Relaxed surfaces of GaCu2S3 (Cc)

Miller indices refer to the conventional cell with roughly a = 11.1 Å, b = 6.4 Å, c = 7.2 Å, beta = 121.3°. A slab's termination, or an adsorbate's site, needn't be the most stable one. Unless it was free, the lattice is the bulk crystal's, which may come from another functional.

A (31-1) slab with CO added as an adsorbate (1 C, 12 Cu, 6 Ga, 1 O and 18 S atoms), relaxed in r2SCAN with the first 18 atoms held:
38
Lattice="7.1825 0 0 -1.3559 9.481 0 0 0 21.686" pbc="T T F"
S 1.581 3.965 5.63
S 3.479 7.136 5.714
S 6.709 0.833 5.78
Cu -0.196 4.961 6.364
Cu 1.714 8.192 6.407
Ga 4.927 1.838 6.465
Cu 1.108 2.129 6.849
Ga 3.022 5.225 6.816
S 3.004 0.849 6.935
S 5.055 4.035 6.921
S -0.175 7.128 6.876
Cu 5.049 8.3 6.867
Cu 3.873 0.41 9.031
Ga 0.465 6.712 9.037
S 4.414 8.691 9.05
S 0.545 2.418 9.054
Cu 5.782 3.548 9.09
S 2.476 5.55 9.081
Ga 0.208 0.426 10.091
S 4.15 2.364 10.14
Cu 2.205 3.485 10.156
S 6.063 5.53 10.152
Cu 4.147 6.748 10.178
S 0.849 8.708 10.162
S 6.785 0.745 12.312
Ga 4.708 1.863 12.301
S 1.453 3.927 12.271
Cu -0.379 5.32 12.304
S 3.438 7.177 12.331
Cu 1.374 8.258 12.403
Ga 3.354 4.989 12.668
Cu 5.453 8 12.827
S 5.152 3.918 13.341
S 3.168 0.739 13.472
Cu 1.274 1.975 13.494
S 0.007 7.038 13.639
C 0.63 2.283 15.202
O 0.32 2.469 16.275

A (31-1) slab with CO added as an adsorbate (1 C, 12 Cu, 6 Ga, 1 O and 18 S atoms), relaxed in r2SCAN with the first 18 atoms held:
38
Lattice="7.1825 0 0 -1.3559 9.481 0 0 0 21.686" pbc="T T F"
S 0.054 7.132 5.474
S 3.188 0.772 5.712
S 5.155 3.948 5.857
Cu 5.473 7.966 6.349
Cu 1.46 1.896 6.393
Ga 3.356 5.02 6.506
Cu 1.414 8.278 6.788
S 6.782 0.732 6.874
Ga 4.724 1.904 6.909
S 1.415 4.034 6.905
Cu -0.4 5.492 6.87
S 3.461 7.202 6.889
Cu 2.2 3.501 9.043
S 6.064 5.524 9.031
Cu 4.164 6.729 9.045
S 0.848 8.715 9.043
Ga 0.207 0.419 9.103
S 4.143 2.376 9.076
S 0.551 2.414 10.143
Cu 5.802 3.552 10.076
S 2.472 5.551 10.138
Cu 3.857 0.406 10.177
Ga 0.464 6.708 10.162
S 4.424 8.692 10.153
S 3.026 0.849 12.268
Cu 1.107 2.077 12.34
S 5.103 4.077 12.252
S -0.163 7.143 12.307
Cu 5.064 8.304 12.329
Ga 3.028 5.202 12.388
Ga 4.934 1.888 12.702
Cu 1.727 8.188 12.789
S 6.693 0.836 13.405
S 1.514 3.967 13.475
Cu -0.39 5.18 13.51
S 3.493 7.131 13.479
C 6.164 5.546 15.212
O 5.868 5.755 16.285

A (31-1) slab (12 Cu, 6 Ga and 18 S atoms), relaxed in r2SCAN with the first 18 atoms held:
36
Lattice="7.1825 0 0 -1.3559 9.481 0 0 0 21.686" pbc="T T F"
S 0.054 7.132 5.474
S 3.188 0.772 5.712
S 5.155 3.948 5.857
Cu 5.473 7.966 6.349
Cu 1.46 1.896 6.393
Ga 3.356 5.02 6.506
Cu 1.414 8.278 6.788
S 6.782 0.732 6.874
Ga 4.724 1.904 6.909
S 1.415 4.034 6.905
Cu -0.4 5.492 6.87
S 3.461 7.202 6.889
Cu 2.2 3.501 9.043
S 6.064 5.524 9.031
Cu 4.164 6.729 9.045
S 0.848 8.715 9.043
Ga 0.207 0.419 9.103
S 4.143 2.376 9.076
S 0.551 2.406 10.142
Cu 5.802 3.549 10.062
Cu 3.859 0.404 10.176
S 2.467 5.551 10.156
Ga 0.463 6.717 10.152
S 4.427 8.691 10.157
S 3.011 0.857 12.263
S 5.062 4.045 12.252
S -0.169 7.148 12.319
Cu 5.043 8.304 12.342
Cu 1.108 2.115 12.353
Ga 3.019 5.22 12.41
Ga 4.932 1.855 12.729
Cu -0.196 4.988 12.831
Cu 1.732 8.2 12.795
S 6.703 0.84 13.427
S 3.484 7.134 13.507
S 1.562 3.959 13.573
